Relaxed structures: C2221 Y3TaO7(100) on F-43m SiC(110)

1 cell of Y3TaO7(100) on 6 of SiC(110), with [001] along [1-1-1]; the film is strained by +1.8% and +1.5% in the plane and −1.4% along its normal. The learned potential PET-MAD placed the film on the substrate, for up to three pairs of terminations. DFT then relaxed up to 6 Å on each side of the interface, with the rest of the substrate held and the rest of the film rigid, and the same atoms of each slab alone.

The interface (72 C, 70 O, 72 Si, 10 Ta and 30 Y atoms), relaxed in r2SCAN+rVV10:
254
Lattice="6.1523 4.3503 0 -6.1523 8.7007 0 0 0 50.4" pbc="T T F"
C -0.002 1.129 6.64
C -3.079 5.479 6.64
C -0.002 5.479 6.64
C 3.074 5.479 6.64
C -3.079 9.83 6.64
C -0.002 9.83 6.64
Si 1.534 1.952 6.877
Si -1.542 6.303 6.877
Si 1.534 6.303 6.877
Si 4.61 6.303 6.877
Si -1.542 10.653 6.877
Si 1.534 10.653 6.877
Si -0.001 0.003 8.109
C -1.54 3.291 8.147
C 1.536 3.291 8.147
C 4.612 3.291 8.147
Si -3.077 4.353 8.109
Si -0.001 4.353 8.109
Si 3.075 4.353 8.109
C -4.616 7.641 8.147
C -1.54 7.641 8.147
C 1.536 7.641 8.147
Si -3.077 8.703 8.109
Si -0.001 8.703 8.109
C -0.002 1.084 9.691
Si 1.537 2.173 9.717
C -3.078 5.435 9.691
C -0.002 5.435 9.691
C 3.075 5.435 9.691
Si -1.539 6.523 9.717
Si 1.537 6.523 9.717
Si 4.613 6.523 9.717
C -3.078 9.785 9.691
C -0.002 9.785 9.691
Si -1.539 10.874 9.717
Si 1.537 10.874 9.717
Si -0.001 0.002 11.232
C -1.54 3.267 11.236
C 1.537 3.267 11.236
C 4.613 3.267 11.236
Si -3.077 4.353 11.232
Si -0.001 4.353 11.232
Si 3.075 4.353 11.232
C -4.616 7.617 11.236
C -1.54 7.617 11.236
C 1.536 7.617 11.236
Si -3.077 8.703 11.232
Si -0.001 8.703 11.232
C 0 1.088 12.77
Si -1.538 2.175 12.77
Si 1.538 2.175 12.77
C -3.076 5.438 12.77
C 0 5.438 12.77
C 3.076 5.438 12.77
Si -4.614 6.526 12.77
Si -1.538 6.525 12.77
Si 1.538 6.525 12.77
C -3.076 9.788 12.77
C 0 9.788 12.77
Si -1.538 10.876 12.77
Si 0 0 14.309
C -1.538 3.263 14.309
C 1.538 3.263 14.309
C 4.614 3.263 14.309
Si -3.076 4.35 14.309
Si 0 4.35 14.309
Si 3.076 4.35 14.309
C -4.614 7.613 14.309
C -1.538 7.613 14.309
C 1.538 7.613 14.309
Si -3.076 8.701 14.309
Si 0 8.701 14.309
C 0 1.088 15.847
Si -1.538 2.175 15.847
Si 1.538 2.175 15.847
C -3.076 5.438 15.847
C 0 5.438 15.847
C 3.076 5.438 15.847
Si -4.614 6.526 15.847
Si -1.538 6.525 15.847
Si 1.538 6.525 15.847
C -3.076 9.788 15.847
C 0 9.788 15.847
Si -1.538 10.876 15.847
Si 0 0 17.385
C -1.538 3.263 17.385
C 1.538 3.263 17.385
C 4.614 3.263 17.385
Si -3.076 4.35 17.385
Si 0 4.35 17.385
Si 3.076 4.35 17.385
C -4.614 7.613 17.385
C -1.538 7.613 17.385
C 1.538 7.613 17.385
Si -3.076 8.701 17.385
Si 0 8.701 17.385
C -0.004 1.079 18.939
Si -1.533 2.178 18.929
Si 1.534 2.166 18.917
C -3.073 5.441 18.935
C 3.078 5.442 18.928
C 0.004 5.455 18.901
Si -4.614 6.531 18.937
Si -1.545 6.536 18.926
Si 1.545 6.541 18.926
C -3.079 9.789 18.927
C 0.001 9.789 18.925
Si -1.536 10.873 18.929
Si 3.089 4.321 20.432
Si 0.002 4.35 20.395
C 1.537 3.249 20.454
C -1.536 3.268 20.462
Si -3.072 4.373 20.496
C -4.618 7.596 20.48
C -1.544 7.619 20.461
C 1.55 7.626 20.458
Si -3.088 8.689 20.459
Si 0.001 8.701 20.458
C -1.534 11.93 20.481
Si -0.003 13.032 20.494
C 0.001 5.53 21.905
C -0.021 1.069 22.048
Si 1.504 2.121 22.008
Si -1.505 2.188 22.031
C 3.087 5.475 22.024
Si -1.562 6.556 22.044
Si 1.558 6.566 22.018
C -3.084 9.79 22.041
C 0.022 9.784 22.044
C -3.073 5.459 22.071
Si -4.61 6.539 22.095
Si -1.526 10.838 22.078
Si -0.037 4.248 23.122
Si 3.093 4.026 23.165
Si 0.037 8.451 23.336
C 1.479 3.326 23.449
Si -3.09 8.454 23.355
C -1.512 3.318 23.536
C -4.636 7.636 23.562
C -1.516 7.625 23.555
C 1.593 7.585 23.556
Si 3.076 8.689 23.605
C -1.543 11.951 23.551
Si -0.007 12.98 23.618
O -0.052 0.8 25.038
O -3.138 4.867 25.195
Y 2.995 6.076 25.329
Y 0.23 2.969 25.53
O 0.642 5.266 25.719
O -1.69 2.929 26.489
O 3.292 4.568 26.793
O 1.976 7.277 26.971
O -3.44 8.823 26.958
Ta -2.841 4.477 27.073
Y -5.579 8.705 27.11
O -1.614 5.955 27.195
Ta 0.255 6.404 27.226
O 1.069 2.257 27.342
Y -2.776 11.024 27.373
O -0.622 11.266 27.367
O 2.168 9.914 28.126
O -0.383 7.958 28.194
Y -2.675 7.595 28.565
O 0.813 5.414 28.683
Y 3.239 5.673 28.728
O -2.153 3.637 28.815
Y 0.114 10.024 28.961
Y 0.174 3.145 29.114
O 2.826 3.514 29.329
O 5.377 5.349 29.318
O -2.261 9.737 29.298
O -4.824 7.924 29.367
O 1.351 1.767 30.735
O -2.088 6.62 30.695
Ta -5.888 8.746 30.743
O 0.97 8.888 30.703
O -0.442 4.323 30.814
Y -2.817 4.409 30.816
O 2.576 6.539 30.788
Ta -2.835 10.946 30.762
O -0.873 11.474 30.751
Y 0.266 6.583 30.898
O 2.804 3.498 32.14
O -2.273 9.681 32.14
O -0.65 1.013 32.259
O -4.97 7.813 32.254
Y 0.399 3.222 32.473
Y 0.132 9.957 32.47
Y 3.284 5.655 32.712
Y -2.752 7.523 32.707
O 0.862 5.411 32.929
O -0.333 7.766 32.927
O -1.789 3.492 33.048
O 2.321 9.691 33.049
Y -5.889 8.762 34.276
O 1.015 2.259 34.428
Ta -2.813 4.415 34.42
O 4.031 4.513 34.429
O -1.68 6.078 34.43
Ta 0.265 6.591 34.434
O 2.211 7.101 34.426
O -3.498 8.664 34.428
O -0.484 10.916 34.429
Y -2.81 10.933 34.573
O 0.803 5.33 35.815
O -0.272 7.848 35.815
O -1.894 3.462 35.929
O -3.726 5.364 35.934
Y 3.208 5.606 36.145
Y -2.677 7.573 36.147
Y 0.324 3.172 36.382
Y 0.208 10.006 36.387
O 2.743 3.416 36.601
O -2.214 9.761 36.604
O 5.397 5.34 36.724
O -4.865 7.843 36.723
Y -2.813 4.412 37.951
O 1.396 1.727 38.105
O -0.422 4.313 38.103
O -2.062 6.609 38.102
O 2.592 6.566 38.104
Ta -5.889 8.766 38.095
O 0.955 8.863 38.104
Ta -2.811 10.941 38.109
O -0.865 11.451 38.101
Y 0.208 6.618 38.173
O -2.311 9.634 39.432
O -0.675 1.062 39.549
O 2.815 3.447 39.636
O -4.943 7.831 39.578
Y 0.456 3.284 39.754
Y 3.24 5.666 40.031
O -0.506 7.598 40.056
Y 0.087 9.796 40.104
O -1.822 3.56 40.235
O 0.937 5.433 40.299
Y -2.81 7.592 40.269
O 2.294 9.784 40.744
Y -5.911 8.805 41.4
O -0.771 11.211 41.507
Ta -2.618 4.354 41.683
Ta 0.26 6.82 41.714
O 2.317 7.083 41.701
Y 3.246 2.348 41.833
O 0.751 2.461 41.782
O -3.661 8.95 41.818
O 4.178 4.946 41.943
O -1.552 5.954 41.908
O 0.168 8.525 42.281
O 0.775 5.703 43.306
O -1.926 3.472 43.352
Y 3.009 5.748 43.417
Y 0.394 3.622 43.48
O 2.514 3.57 43.731

The strained slab of C2221 Y3TaO7(100) alone (70 O, 10 Ta and 30 Y atoms), relaxed in r2SCAN+rVV10:
110
Lattice="6.1523 4.3503 0 -6.1523 8.7007 0 0 0 32" pbc="T T F"
O -0.678 1.293 6.704
Y -0.026 3.313 6.948
Y 3.251 5.888 7.017
O -2.123 3.617 7.1
O 0.922 5.433 7.065
O 1.614 9.501 8.164
O 3.623 4.541 8.506
O -1.531 5.848 8.474
Y 0.185 0.212 8.614
O -3.727 8.929 8.645
O 0.926 2.611 8.66
Ta -2.953 4.476 8.723
Ta 0.309 6.39 8.73
O 2.231 6.989 8.744
O -0.662 11.291 8.902
Y -2.828 10.992 9.053
O -0.369 7.941 9.551
O -1.917 3.394 10.142
O 0.749 5.407 10.222
Y -2.69 7.67 10.166
Y 0.437 9.972 10.229
O -3.429 5.486 10.38
Y 3.252 5.644 10.425
Y 0.279 3.135 10.703
O -0.661 0.964 10.777
O 2.711 3.468 10.893
O -2.212 9.757 10.864
O -4.802 7.808 11.004
O 0.866 8.879 12.196
O 1.381 1.739 12.332
Y -2.781 4.49 12.253
O 2.617 6.592 12.347
O -1.979 6.729 12.309
Ta -5.844 8.725 12.317
O -0.458 4.319 12.355
Ta -2.789 10.935 12.366
O -0.933 11.577 12.373
Y 0.281 6.593 12.47
O 2.819 3.508 13.713
O -2.259 9.69 13.712
O -0.636 1.023 13.831
O -4.956 7.822 13.826
Y 0.413 3.232 14.045
Y 0.146 9.966 14.042
Y 3.298 5.665 14.284
Y -2.738 7.532 14.279
O 0.877 5.421 14.501
O -0.319 7.776 14.499
O -1.775 3.502 14.62
O 2.336 9.7 14.621
Y -5.874 8.772 15.848
O 1.029 2.269 16
Ta -2.798 4.425 15.992
O 4.046 4.523 16.001
O -1.665 6.087 16.002
Ta 0.279 6.601 16.006
O 2.226 7.11 15.998
O -3.483 8.673 16
O -0.47 10.926 16.002
Y -2.795 10.943 16.145
O 0.818 5.34 17.387
O -0.257 7.858 17.387
O -1.88 3.472 17.501
O -3.712 5.373 17.506
Y 3.223 5.616 17.717
Y -2.663 7.582 17.72
Y 0.339 3.182 17.954
Y 0.222 10.015 17.959
O 2.757 3.425 18.174
O -2.199 9.771 18.176
O 5.412 5.35 18.296
O -4.851 7.852 18.295
Y -2.798 4.422 19.523
O 1.411 1.737 19.677
O -0.407 4.323 19.675
O -2.047 6.619 19.674
Y 0.222 6.627 19.745
O 2.607 6.575 19.676
Ta -5.874 8.775 19.667
O 0.97 8.873 19.676
Ta -2.797 10.951 19.681
O -0.85 11.461 19.673
O -2.296 9.644 21.004
O -0.661 1.071 21.122
O 2.83 3.457 21.208
O -4.928 7.841 21.15
Y 0.47 3.294 21.326
Y 3.255 5.676 21.603
O -0.491 7.607 21.628
Y 0.101 9.806 21.676
O -1.807 3.57 21.807
Y -2.795 7.601 21.841
O 0.952 5.443 21.871
O -3.844 5.443 22.316
Y -5.896 8.814 22.972
O -0.756 11.221 23.079
Ta -2.603 4.363 23.255
Ta 0.274 6.83 23.286
O 2.332 7.093 23.273
Y 3.261 2.357 23.405
O 0.766 2.471 23.355
O -3.647 8.959 23.39
O 4.193 4.956 23.515
O -1.537 5.964 23.48
O 0.182 8.535 23.853
O -1.911 3.482 24.924
O 0.789 5.713 24.879
Y 3.023 5.758 24.989
Y 0.409 3.632 25.052
O 2.529 3.58 25.303

The interface (72 C, 70 O, 72 Si, 10 Ta and 30 Y atoms), relaxed in r2SCAN+rVV10:
254
Lattice="6.1523 4.3503 0 -6.1523 8.7007 0 0 0 50.4" pbc="T T F"
C -0.002 1.129 6.79
C -3.079 5.479 6.79
C -0.002 5.479 6.79
C 3.074 5.479 6.79
C -3.079 9.83 6.79
C -0.002 9.83 6.79
Si 1.534 1.952 7.027
Si -1.542 6.303 7.027
Si 1.534 6.303 7.027
Si 4.61 6.303 7.027
Si -1.542 10.653 7.027
Si 1.534 10.653 7.027
Si -0.001 0.003 8.259
C -1.54 3.291 8.296
C 1.536 3.291 8.296
C 4.612 3.291 8.296
Si -3.077 4.353 8.259
Si -0.001 4.353 8.259
Si 3.075 4.353 8.259
C -4.616 7.641 8.296
C -1.54 7.641 8.296
C 1.536 7.641 8.296
Si -3.077 8.703 8.259
Si -0.001 8.703 8.259
C -0.002 1.084 9.841
C -3.078 5.435 9.841
C -0.002 5.435 9.841
C 3.075 5.435 9.841
C -3.078 9.785 9.841
C -0.002 9.785 9.841
Si 1.537 2.173 9.867
Si -1.539 6.523 9.867
Si 1.537 6.523 9.867
Si 4.613 6.523 9.867
Si -1.539 10.874 9.867
Si 1.537 10.874 9.867
Si -0.001 0.002 11.381
C -1.54 3.267 11.386
C 1.537 3.267 11.386
C 4.613 3.267 11.386
Si -3.077 4.353 11.381
Si -0.001 4.353 11.381
Si 3.075 4.353 11.381
C -4.616 7.617 11.386
C -1.54 7.617 11.386
C 1.536 7.617 11.386
Si -3.077 8.703 11.381
Si -0.001 8.703 11.381
C 0 1.088 12.92
Si -1.538 2.175 12.92
Si 1.538 2.175 12.92
C -3.076 5.438 12.92
C 0 5.438 12.92
C 3.076 5.438 12.92
Si -4.614 6.526 12.92
Si -1.538 6.525 12.92
Si 1.538 6.525 12.92
C -3.076 9.788 12.92
C 0 9.788 12.92
Si -1.538 10.876 12.92
Si 0 0 14.458
C -1.538 3.263 14.458
C 1.538 3.263 14.458
C 4.614 3.263 14.458
Si -3.076 4.35 14.458
Si 0 4.35 14.458
Si 3.076 4.35 14.458
C -4.614 7.613 14.458
C -1.538 7.613 14.458
C 1.538 7.613 14.458
Si -3.076 8.701 14.458
Si 0 8.701 14.458
C 0 1.088 15.996
Si -1.538 2.175 15.996
Si 1.538 2.175 15.996
C -3.076 5.438 15.996
C 0 5.438 15.996
C 3.076 5.438 15.996
Si -4.614 6.526 15.996
Si -1.538 6.525 15.996
Si 1.538 6.525 15.996
C -3.076 9.788 15.996
C 0 9.788 15.996
Si -1.538 10.876 15.996
Si 0 0 17.534
C -1.538 3.263 17.534
C 1.538 3.263 17.534
C 4.614 3.263 17.534
Si -3.076 4.35 17.534
Si 0 4.35 17.534
Si 3.076 4.35 17.534
C -4.614 7.613 17.534
C -1.538 7.613 17.534
C 1.538 7.613 17.534
Si -3.076 8.701 17.534
Si 0 8.701 17.534
C 0.004 1.09 19.067
Si -1.536 2.178 19.072
Si 1.536 2.183 19.08
C -3.075 5.439 19.081
C 0.003 5.43 19.101
C 3.076 5.442 19.07
Si -4.607 6.531 19.075
Si -1.528 6.518 19.085
Si 1.538 6.521 19.072
C -3.071 9.791 19.074
C -0.001 9.801 19.062
Si -1.542 10.889 19.076
C -1.535 3.248 20.606
C 1.54 3.25 20.613
C 4.607 3.281 20.606
Si -3.064 4.333 20.606
Si 3.058 4.356 20.611
C -4.599 7.61 20.611
C -1.523 7.591 20.642
C 1.532 7.608 20.61
Si -6.144 8.701 20.594
Si -3.059 8.69 20.595
Si 0.003 8.698 20.565
Si 0.001 4.334 20.668
C 0.015 1.107 22.15
C 3.051 5.463 22.142
C -0.007 9.884 22.09
Si 1.562 2.193 22.202
C -3.062 5.454 22.199
Si -4.587 6.541 22.191
Si -1.5 6.486 22.234
Si 1.505 6.498 22.168
Si 4.596 6.501 22.167
C -3.05 9.807 22.151
Si -1.555 10.935 22.179
C 0.004 5.388 22.295
Si -0.015 8.59 23.32
Si -3.066 8.504 23.447
Si 3.101 8.448 23.468
Si 0.014 12.87 23.459
C -1.579 3.178 23.644
C 1.48 7.696 23.621
C 1.621 3.228 23.679
C 4.604 3.329 23.686
Si 3.031 4.387 23.659
C -4.596 7.637 23.691
Si -0.006 4.035 23.832
C -1.49 7.675 23.755
O 3.058 5.097 25.212
O -0.16 4.568 25.424
Y 0.441 6.686 25.605
Y 3.596 2.909 25.918
O 2.356 7.547 26.414
O 1.668 2.557 26.658
O -1.088 2.223 27.108
Ta 3.196 6.053 27.089
O -0.588 7.719 27.103
O -5.292 7.97 27.137
Ta 0.282 3.611 27.298
O -1.959 10.06 27.264
O 1.281 5.341 27.364
O -3.619 5.892 27.491
Y -2.958 7.911 27.511
Y 0.338 10.201 27.577
O 3.877 4.213 27.78
Y -0.018 0.482 28.658
O -0.782 4.614 28.679
O 2.854 6.699 28.911
O 0.887 2.699 28.965
Y 0.254 6.718 28.967
Y 3.205 2.39 29.103
Y -2.97 4.65 29.079
O -3.919 8.921 29.409
O 0.759 8.911 29.437
O -0.426 11.383 29.413
O -1.904 7.117 29.532
Y 0.059 3.618 30.835
O 2.694 3.602 30.801
O -0.665 1.372 30.856
O -2.205 3.798 30.944
O 0.828 5.809 30.94
O -4.111 6.39 30.905
Ta -2.957 7.995 30.908
O -1.821 9.666 30.885
Ta 0.113 10.2 30.923
Y 3.2 5.852 31.04
O 0.662 8.937 32.282
O -0.413 11.455 32.282
O -2.036 7.071 32.401
O -3.868 8.973 32.396
Y 3.334 2.479 32.612
Y -3.085 4.863 32.615
Y 0.066 0.562 32.849
Y 0.182 6.78 32.854
O 3.8 4.669 33.069
O 2.604 7.024 33.071
O 1.145 2.745 33.191
O -0.897 4.592 33.19
Y -2.95 8.023 34.418
O -1.006 2.007 34.572
Ta 0.127 3.669 34.562
O 1.255 5.335 34.568
O -3.701 5.826 34.57
Ta 3.201 5.844 34.576
O -0.565 7.922 34.571
O -5.341 8.122 34.57
O -2.202 10.22 34.571
Y 0.124 10.202 34.715
O 3.738 4.587 35.957
O 2.663 7.105 35.957
O 1.04 2.721 36.076
O -0.792 4.622 36.071
Y -0.009 0.512 36.289
Y 0.258 6.829 36.287
Y 3.258 2.43 36.529
Y -3.01 4.912 36.524
O 0.723 9.02 36.743
O -0.472 11.375 36.746
O -1.931 7.095 36.866
O -3.973 8.943 36.865
Y 0.127 3.673 38.093
O -0.625 1.476 38.244
O 2.511 3.572 38.246
O -2.264 3.772 38.245
O 0.874 5.87 38.246
O -4.082 6.358 38.247
Ta -2.95 8.02 38.237
O -1.821 9.685 38.243
Ta 0.125 10.195 38.251
Y 3.16 5.847 38.43
O -1.998 7.085 39.739
O -3.92 8.919 39.742
O 0.639 8.947 39.675
O -0.336 11.442 39.677
Y 3.195 2.54 40.026
Y -2.97 4.795 39.981
Y 0.019 0.615 40.18
O 1.026 2.694 40.421
O 3.827 4.661 40.411
Y 0.24 6.695 40.413
O 2.595 7.01 40.432
O -0.848 4.637 40.546
Y -2.824 8.099 41.574
Y 0.023 10.096 41.562
O -2.123 10.159 41.706
O -0.996 1.974 41.838
O 1.395 5.128 41.852
Ta 0.201 3.624 42.005
Ta 3.208 5.749 42.013
O -3.712 5.828 41.994
O -0.606 7.986 42.002
O -5.369 8.151 42.208
O 2.751 7.192 43.203
O 1.033 2.551 43.331
O -0.944 4.501 43.31
O 3.913 4.639 43.356
Y -0.147 0.783 43.494
Y -2.908 4.743 43.609

The strained slab of C2221 Y3TaO7(100) alone (70 O, 10 Ta and 30 Y atoms), relaxed in r2SCAN+rVV10:
110
Lattice="6.1523 4.3503 0 -6.1523 8.7007 0 0 0 32" pbc="T T F"
O 3.113 5.219 6.915
Y 0.538 6.446 7.139
O -0.494 4.568 7.182
Y 3.671 3.219 7.484
O 1.666 2.78 7.711
O 2.291 7.595 7.896
O -0.655 7.596 8.404
O -5.366 7.962 8.519
Ta 0.25 3.635 8.639
Ta 3.22 6.133 8.605
O -1.039 2.154 8.708
O -1.963 10.14 8.689
O 1.305 5.362 8.883
O -3.622 5.944 9.021
Y -2.903 7.923 9.023
Y 0.348 10.227 9.074
O 3.85 4.251 9.385
Y 0.028 0.512 10.154
O -0.723 4.573 10.201
O 1.051 2.621 10.305
Y 0.307 6.704 10.462
O 2.784 6.775 10.456
Y 3.268 2.38 10.634
Y -2.922 4.676 10.594
O -3.885 8.88 10.886
O 0.732 8.913 10.905
O -0.371 11.392 10.903
O -1.847 7.149 11.005
Y 0.138 3.598 12.189
O -0.617 1.363 12.299
O 2.69 3.597 12.301
O -2.151 3.799 12.437
O 0.852 5.808 12.416
O -4.057 6.361 12.373
Ta -2.921 7.984 12.401
O -1.793 9.671 12.372
Ta 0.15 10.191 12.409
Y 3.237 5.849 12.524
O 0.699 8.934 13.766
O -0.376 11.452 13.766
O -1.999 7.068 13.885
O -3.831 8.969 13.88
Y 3.372 2.475 14.096
Y -3.048 4.859 14.098
Y 0.103 0.559 14.333
Y 0.22 6.777 14.338
O 3.837 4.666 14.553
O 2.641 7.021 14.555
O 1.182 2.741 14.675
O -0.86 4.589 14.674
Y -2.912 8.02 15.902
Ta 0.164 3.666 16.046
O -0.969 2.004 16.056
O 1.292 5.331 16.052
O -3.664 5.823 16.053
Ta 3.239 5.841 16.06
O -0.528 7.919 16.055
O -5.303 8.119 16.054
O -2.165 10.217 16.055
Y 0.161 10.199 16.198
O 3.775 4.583 17.441
O 2.701 7.102 17.441
O 1.077 2.718 17.559
O -0.755 4.619 17.554
Y 0.029 0.509 17.773
Y 0.295 6.825 17.77
Y 3.296 2.426 18.012
Y -2.973 4.909 18.008
O 0.761 9.016 18.227
O -0.435 11.371 18.23
O -1.894 7.092 18.35
O -3.936 8.939 18.349
Y 0.164 3.67 19.577
O -0.587 1.472 19.728
O 2.548 3.569 19.73
O -2.227 3.768 19.729
O 0.911 5.866 19.73
O -4.045 6.354 19.73
Ta -2.912 8.016 19.721
O -1.784 9.682 19.726
Ta 0.162 10.191 19.735
Y 3.197 5.843 19.914
O -1.961 7.081 21.223
O -3.883 8.916 21.226
O 0.676 8.944 21.159
O -0.299 11.438 21.161
Y 3.232 2.536 21.51
Y -2.933 4.792 21.465
Y 0.056 0.612 21.664
O 1.064 2.691 21.904
O 3.865 4.657 21.894
Y 0.277 6.692 21.896
O 2.632 7.007 21.916
O -0.811 4.634 22.03
Y 0.06 10.092 23.046
Y -2.786 8.095 23.058
O -2.086 10.155 23.19
O -0.958 1.971 23.322
O 1.433 5.125 23.336
Ta 0.238 3.621 23.489
Ta 3.245 5.746 23.497
O -3.675 5.825 23.478
O -0.569 7.983 23.486
O -5.332 8.147 23.692
O 2.789 7.189 24.687
O 1.07 2.548 24.815
O -0.906 4.498 24.794
O 3.95 4.635 24.839
Y -0.109 0.78 24.978
Y -2.87 4.739 25.093
